Relaxed structures from a DFT study of Re on W's site in free-standing monolayer WSi2N4

They can include metastable forms and reference structures, such as a clean host or a free molecule. Learned potentials proposed many of the starting structures, and made any amorphous part.

A slab (N144ReSi72W35, charge +2, net moment 1 μB), relaxed in r2SCAN+rVV10:
252
Lattice="17.354 0 0 -8.677 15.029 0 0 0 23" pbc="T T F"
N 1.445 0.834 8.03
N 4.337 0.835 8.033
N 7.23 0.835 8.033
N 10.123 0.835 8.033
N 13.016 0.835 8.033
N 15.908 0.834 8.03
N 0 3.336 8.04
N 2.892 3.338 8.033
N 5.784 3.34 8.032
N 8.677 3.34 8.033
N 11.569 3.34 8.032
N 14.462 3.338 8.033
N -1.446 5.842 8.035
N 1.446 5.842 8.035
N 4.338 5.844 8.033
N 7.23 5.844 8.033
N 10.123 5.844 8.033
N 13.015 5.844 8.033
N -2.893 8.349 8.034
N 0 8.349 8.034
N 2.892 8.349 8.034
N 5.785 8.35 8.033
N 8.677 8.349 8.032
N 11.569 8.35 8.033
N -4.341 10.855 8.035
N -1.447 10.855 8.034
N 1.446 10.854 8.034
N 4.34 10.855 8.035
N 7.231 10.855 8.033
N 10.122 10.855 8.033
N -5.788 13.361 8.04
N -2.895 13.36 8.034
N 0 13.359 8.034
N 2.894 13.36 8.035
N 5.788 13.361 8.04
N 8.676 13.36 8.03
Si 0 1.668 8.5
Si 2.893 1.671 8.508
Si 5.786 1.671 8.511
Si 8.677 1.67 8.512
Si 11.568 1.671 8.511
Si 14.46 1.671 8.509
Si -1.449 4.175 8.512
Si 1.448 4.175 8.512
Si 4.34 4.175 8.511
Si 7.231 4.175 8.511
Si 10.122 4.175 8.511
Si 13.013 4.175 8.511
Si -2.894 6.679 8.512
Si 0 6.679 8.512
Si 2.893 6.679 8.512
Si 5.785 6.679 8.511
Si 8.677 6.679 8.511
Si 11.568 6.679 8.512
Si -4.339 9.184 8.512
Si -1.447 9.184 8.513
Si 1.446 9.184 8.513
Si 4.338 9.184 8.512
Si 7.231 9.183 8.511
Si 10.122 9.183 8.511
Si -5.786 11.687 8.512
Si -2.893 11.689 8.512
Si 0 11.689 8.513
Si 2.892 11.689 8.512
Si 5.785 11.687 8.512
Si 8.677 11.687 8.508
Si -7.233 14.195 8.5
Si -4.338 14.196 8.512
Si -1.446 14.195 8.512
Si 1.445 14.195 8.512
Si 4.337 14.196 8.512
Si 7.232 14.195 8.5
N 0 1.662 10.256
N 2.883 1.665 10.253
N 5.781 1.67 10.252
N 8.677 1.67 10.253
N 11.572 1.67 10.253
N 14.47 1.665 10.253
N -1.446 4.169 10.255
N 1.445 4.169 10.254
N 4.337 4.172 10.253
N 7.23 4.174 10.253
N 10.123 4.174 10.253
N 13.016 4.172 10.253
N -2.893 6.677 10.254
N 0 6.677 10.254
N 2.892 6.677 10.254
N 5.785 6.679 10.253
N 8.677 6.68 10.253
N 11.569 6.679 10.253
N -4.341 9.185 10.253
N -1.447 9.184 10.254
N 1.446 9.184 10.254
N 4.34 9.185 10.254
N 7.232 9.187 10.252
N 10.121 9.187 10.252
N -5.789 11.693 10.254
N -2.895 11.69 10.253
N 0 11.69 10.254
N 2.894 11.69 10.254
N 5.788 11.693 10.254
N 8.677 11.7 10.253
N -7.238 14.198 10.256
N -4.344 14.196 10.254
N -1.448 14.195 10.253
N 1.447 14.195 10.254
N 4.343 14.196 10.254
N 7.237 14.198 10.256
Re -0.001 0 11.5
W 5.783 0.002 11.5
W 8.677 0.001 11.5
W 11.57 0.002 11.5
W -1.442 2.503 11.5
W 1.441 2.503 11.5
W 4.335 2.503 11.5
W 7.23 2.505 11.5
W 10.123 2.505 11.5
W 13.018 2.503 11.5
W -0.001 5.008 11.5
W 2.893 5.007 11.5
W 5.784 5.009 11.5
W 8.677 5.01 11.5
W 11.569 5.009 11.5
W 14.46 5.007 11.5
W -1.447 7.513 11.5
W 1.446 7.513 11.5
W 4.339 7.514 11.5
W 7.231 7.515 11.5
W 10.122 7.515 11.5
W 13.014 7.514 11.5
W -2.894 10.019 11.5
W 0 10.019 11.5
W 2.893 10.019 11.5
W 5.787 10.02 11.5
W 8.677 10.022 11.5
W 11.567 10.02 11.5
W -7.23 12.529 11.5
W -4.34 12.525 11.5
W -1.447 12.525 11.5
W 1.447 12.525 11.5
W 4.339 12.525 11.5
W 7.229 12.529 11.5
W -5.789 15.025 11.5
W 5.788 15.025 11.5
N 0 1.662 12.744
N 2.883 1.665 12.747
N 5.781 1.67 12.747
N 8.677 1.67 12.747
N 11.572 1.67 12.747
N 14.47 1.664 12.747
N -1.446 4.169 12.746
N 1.445 4.169 12.746
N 4.337 4.172 12.747
N 7.23 4.174 12.747
N 10.123 4.174 12.747
N 13.016 4.172 12.748
N -2.893 6.677 12.746
N -0.001 6.677 12.746
N 2.892 6.677 12.746
N 5.785 6.679 12.747
N 8.677 6.68 12.747
N 11.569 6.679 12.747
N -4.341 9.185 12.746
N -1.447 9.184 12.746
N 1.446 9.184 12.746
N 4.34 9.185 12.746
N 7.232 9.187 12.747
N 10.121 9.187 12.747
N -5.789 11.693 12.745
N -2.895 11.69 12.746
N 0 11.69 12.746
N 2.894 11.69 12.746
N 5.788 11.693 12.745
N 8.677 11.7 12.747
N -7.238 14.198 12.744
N -4.344 14.196 12.745
N -1.448 14.195 12.746
N 1.447 14.195 12.746
N 4.343 14.196 12.746
N 7.237 14.198 12.744
Si -0.001 1.668 14.5
Si 2.893 1.671 14.491
Si 5.785 1.671 14.489
Si 8.677 1.67 14.488
Si 11.568 1.671 14.489
Si 14.46 1.671 14.492
Si -1.449 4.175 14.488
Si 1.448 4.175 14.488
Si 4.34 4.175 14.489
Si 7.231 4.175 14.489
Si 10.122 4.175 14.489
Si 13.013 4.175 14.489
Si -2.894 6.679 14.488
Si 0 6.679 14.488
Si 2.893 6.679 14.488
Si 5.785 6.679 14.488
Si 8.677 6.679 14.489
Si 11.568 6.679 14.488
Si -4.339 9.184 14.488
Si -1.447 9.184 14.487
Si 1.446 9.184 14.487
Si 4.338 9.184 14.488
Si 7.231 9.183 14.489
Si 10.122 9.183 14.489
Si -5.786 11.687 14.488
Si -2.893 11.689 14.487
Si 0 11.689 14.487
Si 2.892 11.689 14.487
Si 5.785 11.687 14.488
Si 8.677 11.687 14.491
Si -7.233 14.195 14.5
Si -4.338 14.196 14.488
Si -1.446 14.195 14.488
Si 1.445 14.195 14.488
Si 4.337 14.196 14.488
Si 7.232 14.195 14.5
N 1.445 0.834 14.97
N 4.337 0.835 14.967
N 7.23 0.835 14.967
N 10.123 0.835 14.967
N 13.016 0.835 14.967
N 15.908 0.834 14.97
N -0.001 3.336 14.96
N 2.892 3.338 14.967
N 5.784 3.34 14.968
N 8.677 3.34 14.967
N 11.569 3.34 14.968
N 14.461 3.338 14.967
N -1.447 5.842 14.965
N 1.446 5.842 14.966
N 4.338 5.844 14.967
N 7.23 5.844 14.967
N 10.123 5.844 14.967
N 13.015 5.844 14.967
N -2.893 8.349 14.966
N 0 8.349 14.966
N 2.892 8.349 14.966
N 5.785 8.35 14.967
N 8.677 8.349 14.968
N 11.569 8.35 14.967
N -4.341 10.855 14.965
N -1.447 10.855 14.966
N 1.446 10.855 14.966
N 4.34 10.855 14.965
N 7.231 10.855 14.967
N 10.122 10.855 14.967
N -5.789 13.361 14.959
N -2.895 13.36 14.965
N 0 13.359 14.966
N 2.894 13.36 14.965
N 5.788 13.361 14.96
N 8.677 13.36 14.97

A slab (N144ReSi72W35, charge +1), relaxed in r2SCAN+rVV10:
252
Lattice="17.354 0 0 -8.677 15.029 0 0 0 23" pbc="T T F"
N 1.445 0.834 8.025
N 4.337 0.835 8.027
N 7.23 0.835 8.026
N 10.123 0.835 8.027
N 13.016 0.835 8.028
N 15.909 0.834 8.026
N 0 3.336 8.036
N 2.892 3.339 8.027
N 5.784 3.34 8.026
N 8.677 3.34 8.026
N 11.569 3.34 8.026
N 14.462 3.338 8.028
N -1.446 5.842 8.029
N 1.446 5.842 8.029
N 4.338 5.844 8.027
N 7.231 5.844 8.026
N 10.123 5.844 8.026
N 13.015 5.844 8.027
N -2.893 8.349 8.027
N 0 8.348 8.027
N 2.892 8.349 8.027
N 5.785 8.35 8.026
N 8.677 8.349 8.026
N 11.569 8.35 8.026
N -4.341 10.855 8.028
N -1.447 10.855 8.027
N 1.447 10.855 8.027
N 4.34 10.855 8.029
N 7.232 10.855 8.027
N 10.122 10.855 8.027
N -5.788 13.361 8.035
N -2.895 13.36 8.028
N 0 13.36 8.027
N 2.894 13.36 8.029
N 5.788 13.361 8.036
N 8.676 13.36 8.025
Si 0 1.668 8.503
Si 2.894 1.671 8.511
Si 5.786 1.671 8.512
Si 8.677 1.671 8.513
Si 11.567 1.671 8.513
Si 14.459 1.671 8.511
Si -1.449 4.175 8.514
Si 1.448 4.175 8.514
Si 4.34 4.175 8.513
Si 7.231 4.175 8.513
Si 10.122 4.175 8.513
Si 13.013 4.175 8.513
Si -2.894 6.679 8.514
Si 0 6.68 8.514
Si 2.893 6.679 8.514
Si 5.785 6.679 8.513
Si 8.677 6.679 8.513
Si 11.568 6.679 8.513
Si -4.339 9.183 8.514
Si -1.447 9.184 8.514
Si 1.446 9.184 8.514
Si 4.339 9.183 8.514
Si 7.231 9.182 8.512
Si 10.122 9.182 8.512
Si -5.786 11.687 8.514
Si -2.892 11.689 8.514
Si 0 11.689 8.514
Si 2.892 11.689 8.514
Si 5.785 11.687 8.514
Si 8.677 11.687 8.51
Si -7.233 14.195 8.503
Si -4.337 14.196 8.514
Si -1.446 14.195 8.514
Si 1.445 14.195 8.514
Si 4.336 14.196 8.514
Si 7.232 14.195 8.502
N 5.782 1.67 10.249
N 8.677 1.67 10.25
N 11.572 1.67 10.25
N 4.337 4.172 10.25
N 7.23 4.174 10.25
N 10.123 4.174 10.25
N 13.016 4.172 10.25
N 5.785 6.679 10.25
N 8.677 6.68 10.25
N 11.569 6.679 10.25
N 7.232 9.187 10.249
N 10.121 9.187 10.249
N 0 1.663 10.254
N 2.883 1.665 10.251
N 14.47 1.665 10.251
N -1.446 4.17 10.252
N 1.445 4.17 10.252
N -2.893 6.678 10.25
N 0 6.678 10.25
N 2.892 6.678 10.25
N -4.34 9.185 10.25
N -1.447 9.184 10.25
N 1.446 9.184 10.25
N 4.34 9.185 10.25
N -5.789 11.692 10.252
N -2.894 11.69 10.25
N 0 11.69 10.25
N 2.893 11.69 10.25
N 5.788 11.692 10.252
N 8.677 11.7 10.25
N -7.238 14.198 10.254
N -4.343 14.196 10.252
N -1.448 14.195 10.25
N 1.447 14.195 10.25
N 4.343 14.196 10.252
N 7.237 14.198 10.255
Re 0 0 11.5
W 5.784 0.002 11.5
W 8.677 0.001 11.5
W 11.57 0.002 11.5
W -1.441 2.504 11.5
W 1.441 2.504 11.5
W 4.336 2.503 11.5
W 7.23 2.505 11.5
W 10.123 2.505 11.5
W 13.018 2.503 11.5
W 0 5.01 11.5
W 2.893 5.008 11.5
W 5.784 5.009 11.5
W 8.677 5.01 11.5
W 11.569 5.009 11.5
W 14.46 5.008 11.5
W -4.34 7.514 11.5
W -1.447 7.514 11.5
W 1.446 7.514 11.5
W 4.339 7.514 11.5
W 7.231 7.515 11.5
W 10.122 7.515 11.5
W -2.893 10.019 11.5
W 0 10.019 11.5
W 2.893 10.019 11.5
W 5.786 10.019 11.5
W 8.677 10.022 11.5
W 11.567 10.019 11.5
W -7.229 12.529 11.5
W -4.339 12.524 11.5
W -1.447 12.525 11.5
W 1.446 12.525 11.5
W 4.338 12.524 11.5
W 7.228 12.529 11.5
W -5.788 15.025 11.5
W 5.787 15.025 11.5
N 0 1.662 12.746
N 2.883 1.664 12.749
N 14.47 1.665 12.749
N -1.446 4.17 12.748
N 1.445 4.17 12.748
N -2.893 6.678 12.75
N 0 6.678 12.75
N 2.892 6.678 12.75
N -4.34 9.185 12.749
N -1.447 9.184 12.75
N 1.446 9.184 12.75
N 4.34 9.185 12.75
N -5.789 11.692 12.747
N -2.894 11.69 12.749
N 0 11.69 12.75
N 2.893 11.69 12.75
N 5.788 11.692 12.748
N 8.677 11.7 12.749
N -7.237 14.198 12.745
N -4.343 14.196 12.747
N -1.448 14.195 12.749
N 1.447 14.195 12.75
N 4.343 14.196 12.748
N 7.237 14.198 12.746
N 5.781 1.67 12.75
N 8.677 1.67 12.75
N 11.572 1.67 12.75
N 4.337 4.172 12.75
N 7.23 4.174 12.75
N 10.123 4.174 12.75
N 13.016 4.172 12.75
N 5.785 6.679 12.75
N 8.677 6.68 12.75
N 11.569 6.679 12.75
N 7.232 9.187 12.75
N 10.121 9.187 12.75
Si 0 1.668 14.497
Si 2.894 1.671 14.489
Si 5.786 1.671 14.487
Si 8.677 1.671 14.487
Si 11.567 1.671 14.488
Si 14.459 1.671 14.489
Si -1.449 4.175 14.486
Si 1.448 4.175 14.486
Si 4.34 4.175 14.487
Si 7.231 4.175 14.487
Si 10.122 4.175 14.487
Si 13.013 4.175 14.488
Si -2.894 6.68 14.486
Si 0 6.68 14.486
Si 2.893 6.679 14.486
Si 5.785 6.679 14.487
Si 8.677 6.679 14.487
Si 11.568 6.679 14.487
Si -4.339 9.183 14.486
Si -1.447 9.184 14.486
Si 1.446 9.184 14.486
Si 4.339 9.183 14.486
Si 7.231 9.182 14.487
Si 10.122 9.182 14.487
Si -5.786 11.687 14.485
Si -2.892 11.689 14.486
Si 0 11.689 14.486
Si 2.892 11.689 14.486
Si 5.785 11.687 14.486
Si 8.677 11.687 14.489
Si -7.233 14.195 14.497
Si -4.337 14.196 14.485
Si -1.446 14.195 14.486
Si 1.445 14.195 14.486
Si 4.336 14.196 14.486
Si 7.232 14.195 14.497
N 1.445 0.834 14.974
N 4.337 0.835 14.972
N 7.23 0.835 14.973
N 10.123 0.835 14.974
N 13.017 0.835 14.973
N 15.908 0.835 14.975
N 0 3.336 14.965
N 2.892 3.338 14.973
N 5.784 3.34 14.974
N 8.677 3.34 14.974
N 11.569 3.34 14.974
N 14.461 3.338 14.973
N -1.446 5.842 14.971
N 1.446 5.842 14.971
N 4.338 5.844 14.973
N 7.231 5.844 14.974
N 10.123 5.844 14.974
N 13.015 5.844 14.973
N -2.893 8.349 14.973
N 0 8.349 14.973
N 2.892 8.349 14.973
N 5.785 8.35 14.973
N 8.677 8.349 14.974
N 11.568 8.35 14.973
N -4.341 10.856 14.971
N -1.447 10.855 14.972
N 1.446 10.855 14.973
N 4.34 10.856 14.971
N 7.232 10.855 14.972
N 10.122 10.855 14.972
N -5.789 13.361 14.964
N -2.895 13.36 14.971
N 0 13.36 14.973
N 2.894 13.36 14.971
N 5.788 13.361 14.965
N 8.677 13.361 14.974

A slab (N144ReSi72W35, net moment 1 μB), relaxed in r2SCAN+rVV10:
252
Lattice="17.354 0 0 -8.677 15.029 0 0 0 23" pbc="T T F"
N 1.445 0.834 8.026
N 4.338 0.835 8.024
N 7.23 0.835 8.023
N 10.123 0.835 8.023
N 13.015 0.835 8.024
N 15.908 0.834 8.026
N 0 3.336 8.033
N 2.892 3.339 8.024
N 5.784 3.34 8.023
N 8.677 3.34 8.022
N 11.569 3.34 8.023
N 14.461 3.339 8.024
N -1.446 5.843 8.025
N 1.445 5.843 8.024
N 4.338 5.844 8.023
N 7.23 5.845 8.022
N 10.123 5.845 8.022
N 13.015 5.844 8.023
N -2.893 8.349 8.023
N 0 8.349 8.023
N 2.892 8.349 8.023
N 5.784 8.349 8.023
N 8.677 8.35 8.023
N 11.569 8.349 8.023
N -4.34 10.855 8.024
N -1.447 10.854 8.022
N 1.446 10.854 8.022
N 4.339 10.855 8.024
N 7.231 10.855 8.024
N 10.123 10.854 8.024
N -5.789 13.361 8.032
N -2.894 13.359 8.024
N 0 13.359 8.022
N 2.893 13.359 8.024
N 5.788 13.361 8.033
N 8.677 13.36 8.026
Si 0 1.667 8.517
Si 2.894 1.671 8.516
Si 5.786 1.671 8.518
Si 8.677 1.67 8.517
Si 11.568 1.671 8.518
Si 14.459 1.671 8.516
Si -1.448 4.175 8.519
Si 1.447 4.175 8.519
Si 4.34 4.176 8.518
Si 7.231 4.175 8.517
Si 10.122 4.175 8.517
Si 13.014 4.175 8.518
Si -2.893 6.68 8.517
Si 0 6.68 8.518
Si 2.892 6.68 8.517
Si 5.785 6.679 8.517
Si 8.677 6.679 8.517
Si 11.569 6.679 8.517
Si -4.339 9.184 8.517
Si -1.446 9.184 8.517
Si 1.446 9.184 8.517
Si 4.338 9.184 8.517
Si 7.23 9.183 8.518
Si 10.123 9.183 8.518
Si -5.785 11.688 8.519
Si -2.892 11.689 8.518
Si 0 11.689 8.517
Si 2.892 11.689 8.518
Si 5.784 11.687 8.519
Si 8.677 11.687 8.516
Si -7.233 14.195 8.517
Si -4.338 14.195 8.519
Si -1.446 14.194 8.517
Si 1.445 14.194 8.517
Si 4.337 14.195 8.519
Si 7.232 14.195 8.517
N 0 11.69 10.25
N -0.001 1.668 10.26
N 2.888 1.668 10.251
N 5.785 1.669 10.251
N 8.677 1.671 10.25
N 11.568 1.669 10.251
N 14.465 1.667 10.251
N -1.447 4.173 10.253
N 1.446 4.173 10.253
N 4.338 4.176 10.251
N 7.23 4.174 10.25
N 10.123 4.174 10.25
N 13.016 4.176 10.251
N -2.892 6.679 10.25
N 0 6.681 10.251
N 2.891 6.679 10.25
N 5.785 6.679 10.25
N 8.677 6.68 10.25
N 11.568 6.679 10.25
N -4.339 9.185 10.25
N -1.447 9.184 10.25
N 1.446 9.184 10.25
N 4.338 9.185 10.25
N 7.229 9.184 10.251
N 10.124 9.184 10.251
N -5.787 11.69 10.253
N -2.891 11.688 10.251
N 2.89 11.688 10.251
N 5.786 11.69 10.253
N 8.677 11.694 10.251
N -7.233 14.195 10.26
N -4.34 14.195 10.253
N -1.447 14.194 10.25
N 1.446 14.194 10.25
N 4.339 14.195 10.253
N 7.232 14.195 10.26
Re -0.001 0 11.5
W 2.897 0.002 11.5
W 5.786 -0.001 11.5
W 8.677 0 11.5
W 11.567 -0.001 11.5
W 14.456 0.002 11.5
W 1.45 2.508 11.5
W 4.338 2.504 11.5
W 7.231 2.505 11.5
W 10.122 2.505 11.5
W 13.016 2.504 11.5
W 15.903 2.508 11.5
W -2.893 5.011 11.5
W 0 5.012 11.5
W 2.892 5.012 11.5
W 5.785 5.01 11.5
W 8.677 5.01 11.5
W 11.568 5.01 11.5
W -4.339 7.514 11.5
W -1.447 7.516 11.5
W 1.446 7.516 11.5
W 4.338 7.514 11.5
W 7.231 7.514 11.5
W 10.122 7.514 11.5
W -5.783 10.018 11.5
W -2.892 10.018 11.5
W 0 10.019 11.5
W 2.891 10.018 11.5
W 5.782 10.018 11.5
W 8.677 10.02 11.5
W -4.337 12.523 11.5
W -1.445 12.524 11.5
W 1.444 12.524 11.5
W 4.336 12.523 11.5
W 7.229 12.518 11.5
W 10.123 12.519 11.5
N 0 1.668 12.739
N 2.888 1.668 12.749
N 5.785 1.669 12.749
N 8.677 1.671 12.75
N 11.568 1.669 12.749
N 14.465 1.667 12.749
N -1.447 4.173 12.747
N 1.446 4.173 12.747
N 4.338 4.176 12.749
N 7.23 4.174 12.75
N 10.123 4.174 12.75
N 13.016 4.176 12.749
N -2.892 6.679 12.75
N 0 6.681 12.749
N 2.891 6.679 12.75
N 5.785 6.679 12.75
N 8.677 6.68 12.75
N 11.568 6.679 12.75
N -4.339 9.185 12.75
N -1.447 9.184 12.75
N 1.446 9.184 12.75
N 4.338 9.185 12.75
N 7.229 9.184 12.749
N 10.124 9.184 12.749
N -5.787 11.69 12.747
N -2.891 11.688 12.749
N 0 11.69 12.75
N 2.89 11.688 12.749
N 5.786 11.69 12.747
N 8.676 11.694 12.749
N -7.233 14.195 12.739
N -4.34 14.195 12.747
N -1.447 14.193 12.75
N 1.446 14.194 12.75
N 4.339 14.195 12.747
N 7.232 14.195 12.739
Si 0 1.667 14.483
Si 2.894 1.671 14.484
Si 5.786 1.671 14.482
Si 8.677 1.67 14.483
Si 11.568 1.671 14.482
Si 14.459 1.671 14.484
Si -1.448 4.175 14.481
Si 1.447 4.175 14.481
Si 4.34 4.175 14.482
Si 7.231 4.175 14.483
Si 10.122 4.175 14.483
Si 13.014 4.175 14.482
Si -2.893 6.68 14.483
Si 0 6.68 14.482
Si 2.892 6.68 14.483
Si 5.785 6.679 14.483
Si 8.677 6.679 14.483
Si 11.569 6.679 14.483
Si -4.339 9.184 14.483
Si -1.446 9.184 14.483
Si 1.446 9.184 14.483
Si 4.338 9.184 14.483
Si 7.23 9.183 14.482
Si 10.123 9.183 14.482
Si -5.785 11.688 14.481
Si -2.892 11.689 14.482
Si 0 11.689 14.483
Si 2.891 11.689 14.482
Si 5.784 11.688 14.481
Si 8.677 11.687 14.484
Si -7.233 14.195 14.483
Si -4.338 14.195 14.481
Si -1.446 14.194 14.483
Si 1.445 14.194 14.483
Si 4.337 14.195 14.481
Si 7.232 14.195 14.483
N 1.445 0.834 14.974
N 4.338 0.835 14.976
N 7.23 0.835 14.977
N 10.123 0.835 14.977
N 13.015 0.835 14.976
N 15.908 0.834 14.974
N 0 3.336 14.967
N 2.892 3.339 14.976
N 5.784 3.34 14.977
N 8.677 3.34 14.978
N 11.569 3.34 14.977
N 14.461 3.339 14.976
N -1.446 5.843 14.976
N 1.445 5.843 14.976
N 4.338 5.844 14.977
N 7.23 5.845 14.978
N 10.123 5.844 14.978
N 13.015 5.844 14.977
N -2.893 8.349 14.977
N 0 8.349 14.977
N 2.892 8.349 14.977
N 5.784 8.349 14.977
N 8.677 8.35 14.977
N 11.569 8.349 14.977
N -4.34 10.855 14.975
N -1.447 10.854 14.977
N 1.446 10.854 14.977
N 4.339 10.855 14.976
N 7.231 10.855 14.975
N 10.123 10.855 14.975
N -5.789 13.361 14.967
N -2.894 13.359 14.975
N 0 13.359 14.977
N 2.893 13.36 14.976
N 5.788 13.361 14.967
N 8.677 13.36 14.974

A slab (N144ReSi72W35, charge +1), relaxed in HSE06:
252
Lattice="17.3367 0 0 -8.6683 15.014 0 0 0 23" pbc="T T F"
N 1.443 0.833 8.034
N 4.333 0.835 8.036
N 7.223 0.835 8.034
N 10.113 0.835 8.035
N 13.003 0.834 8.036
N 15.893 0.833 8.035
N 0 3.333 8.044
N 2.889 3.335 8.036
N 5.779 3.336 8.034
N 8.668 3.337 8.034
N 11.558 3.336 8.034
N 14.447 3.335 8.036
N -1.445 5.837 8.037
N 1.444 5.837 8.037
N 4.334 5.838 8.035
N 7.224 5.839 8.034
N 10.113 5.839 8.034
N 13.002 5.838 8.035
N -2.89 8.341 8.035
N 0 8.34 8.035
N 2.89 8.341 8.035
N 5.779 8.341 8.035
N 8.668 8.341 8.034
N 11.557 8.341 8.034
N -4.336 10.845 8.037
N -1.445 10.844 8.035
N 1.445 10.844 8.035
N 4.336 10.845 8.037
N 7.225 10.844 8.036
N 10.112 10.844 8.036
N -5.783 13.348 8.044
N -2.892 13.347 8.037
N 0 13.346 8.035
N 2.891 13.347 8.037
N 5.782 13.348 8.044
N 8.668 13.347 8.034
Si 0 1.666 8.512
Si 2.891 1.669 8.52
Si 5.78 1.67 8.521
Si 8.668 1.669 8.522
Si 11.556 1.67 8.521
Si 14.445 1.669 8.52
Si -1.447 4.171 8.523
Si 1.447 4.172 8.523
Si 4.336 4.171 8.521
Si 7.224 4.171 8.521
Si 10.112 4.171 8.521
Si 13 4.171 8.521
Si -2.891 6.673 8.522
Si 0 6.673 8.523
Si 2.89 6.673 8.522
Si 5.78 6.672 8.522
Si 8.668 6.672 8.521
Si 11.557 6.672 8.522
Si -4.335 9.174 8.522
Si -1.445 9.175 8.522
Si 1.445 9.175 8.522
Si 4.334 9.174 8.522
Si 7.224 9.173 8.521
Si 10.113 9.173 8.521
Si -5.78 11.675 8.523
Si -2.889 11.677 8.522
Si 0 11.678 8.522
Si 2.889 11.677 8.522
Si 5.779 11.675 8.523
Si 8.668 11.675 8.519
Si -7.225 14.181 8.511
Si -4.332 14.182 8.523
Si -1.444 14.181 8.522
Si 1.444 14.181 8.522
Si 4.332 14.181 8.523
Si 7.225 14.181 8.512
N 0 1.661 10.264
N 2.88 1.663 10.259
N 5.776 1.668 10.258
N 8.668 1.669 10.258
N 11.561 1.668 10.258
N 14.457 1.663 10.259
N -1.444 4.166 10.261
N 1.444 4.166 10.261
N 4.333 4.168 10.258
N 7.223 4.17 10.258
N 10.113 4.17 10.258
N 13.004 4.168 10.258
N -2.89 6.671 10.259
N 0 6.671 10.259
N 2.89 6.671 10.259
N 5.779 6.673 10.258
N 8.668 6.673 10.258
N 11.557 6.673 10.258
N -4.336 9.176 10.258
N -1.445 9.175 10.258
N 1.445 9.175 10.258
N 4.336 9.176 10.259
N 7.225 9.178 10.258
N 10.111 9.178 10.258
N -5.782 11.681 10.26
N -2.891 11.678 10.258
N 0 11.678 10.258
N 2.891 11.678 10.258
N 5.782 11.681 10.26
N 8.668 11.689 10.259
N -7.23 14.183 10.263
N -4.339 14.181 10.26
N -1.446 14.181 10.258
N 1.446 14.181 10.259
N 4.338 14.182 10.261
N 7.23 14.184 10.264
Re 0 0 11.5
W 5.778 0.001 11.5
W 8.668 0.001 11.5
W 11.558 0.002 11.5
W -1.439 2.502 11.5
W 1.438 2.502 11.5
W 4.331 2.501 11.5
W 7.223 2.502 11.5
W 10.114 2.503 11.5
W 13.006 2.5 11.5
W 0 5.005 11.5
W 2.89 5.003 11.5
W 5.779 5.004 11.5
W 8.668 5.005 11.5
W 11.558 5.004 11.5
W 14.446 5.003 11.5
W -4.335 7.507 11.5
W -1.445 7.507 11.5
W 1.445 7.507 11.5
W 4.335 7.507 11.5
W 7.224 7.507 11.5
W 10.112 7.507 11.5
W -2.89 10.009 11.5
W 0 10.009 11.5
W 2.89 10.009 11.5
W 5.78 10.009 11.5
W 8.668 10.013 11.499
W 11.556 10.009 11.499
W -7.221 12.517 11.499
W -4.334 12.511 11.499
W -1.445 12.512 11.5
W 1.445 12.512 11.5
W 4.334 12.512 11.5
W 7.221 12.517 11.499
W -5.782 15.009 11.5
W 5.782 15.009 11.5
N 0 1.66 12.736
N 2.88 1.663 12.74
N 5.776 1.669 12.742
N 8.668 1.669 12.742
N 11.561 1.668 12.742
N 14.457 1.662 12.741
N -1.444 4.166 12.739
N 1.444 4.166 12.739
N 4.333 4.168 12.742
N 7.223 4.17 12.742
N 10.113 4.17 12.742
N 13.004 4.168 12.742
N -2.89 6.671 12.741
N 0 6.671 12.741
N 2.89 6.671 12.741
N 5.779 6.673 12.741
N 8.668 6.674 12.742
N 11.557 6.673 12.742
N -4.336 9.176 12.741
N -1.445 9.175 12.741
N 1.445 9.175 12.741
N 4.336 9.176 12.741
N 7.225 9.178 12.741
N 10.111 9.178 12.741
N -5.782 11.681 12.739
N -2.891 11.678 12.741
N 0 11.678 12.741
N 2.891 11.678 12.741
N 5.782 11.681 12.739
N 8.668 11.689 12.74
N -7.23 14.184 12.736
N -4.339 14.181 12.739
N -1.446 14.181 12.741
N 1.446 14.181 12.741
N 4.339 14.182 12.739
N 7.23 14.184 12.736
Si 0 1.666 14.488
Si 2.891 1.669 14.48
Si 5.781 1.67 14.479
Si 8.668 1.669 14.478
Si 11.556 1.67 14.479
Si 14.445 1.669 14.48
Si -1.447 4.171 14.477
Si 1.447 4.171 14.477
Si 4.336 4.171 14.478
Si 7.224 4.171 14.478
Si 10.112 4.171 14.479
Si 13 4.171 14.479
Si -2.891 6.673 14.478
Si 0 6.673 14.477
Si 2.89 6.673 14.477
Si 5.78 6.672 14.478
Si 8.668 6.672 14.478
Si 11.557 6.672 14.478
Si -4.335 9.174 14.477
Si -1.445 9.175 14.477
Si 1.445 9.175 14.477
Si 4.334 9.174 14.477
Si 7.224 9.173 14.478
Si 10.113 9.173 14.478
Si -5.779 11.675 14.476
Si -2.889 11.677 14.477
Si 0 11.678 14.477
Si 2.889 11.677 14.477
Si 5.779 11.675 14.477
Si 8.668 11.675 14.48
Si -7.225 14.181 14.487
Si -4.332 14.181 14.477
Si -1.444 14.181 14.477
Si 1.444 14.181 14.477
Si 4.332 14.182 14.477
Si 7.225 14.181 14.488
N 1.443 0.833 14.965
N 4.333 0.834 14.964
N 7.223 0.834 14.965
N 10.113 0.834 14.965
N 13.004 0.834 14.964
N 15.893 0.833 14.965
N 0 3.332 14.956
N 2.889 3.335 14.964
N 5.779 3.336 14.966
N 8.668 3.337 14.966
N 11.558 3.336 14.966
N 14.447 3.335 14.964
N -1.445 5.836 14.963
N 1.445 5.836 14.963
N 4.334 5.838 14.965
N 7.224 5.839 14.966
N 10.113 5.839 14.966
N 13.002 5.838 14.965
N -2.89 8.341 14.965
N 0 8.34 14.965
N 2.89 8.341 14.964
N 5.779 8.341 14.965
N 8.668 8.341 14.966
N 11.557 8.341 14.965
N -4.336 10.845 14.963
N -1.445 10.844 14.965
N 1.445 10.844 14.965
N 4.336 10.845 14.963
N 7.224 10.844 14.963
N 10.112 10.844 14.963
N -5.782 13.348 14.955
N -2.891 13.347 14.963
N 0 13.346 14.965
N 2.891 13.347 14.963
N 5.782 13.348 14.955
N 8.668 13.347 14.965
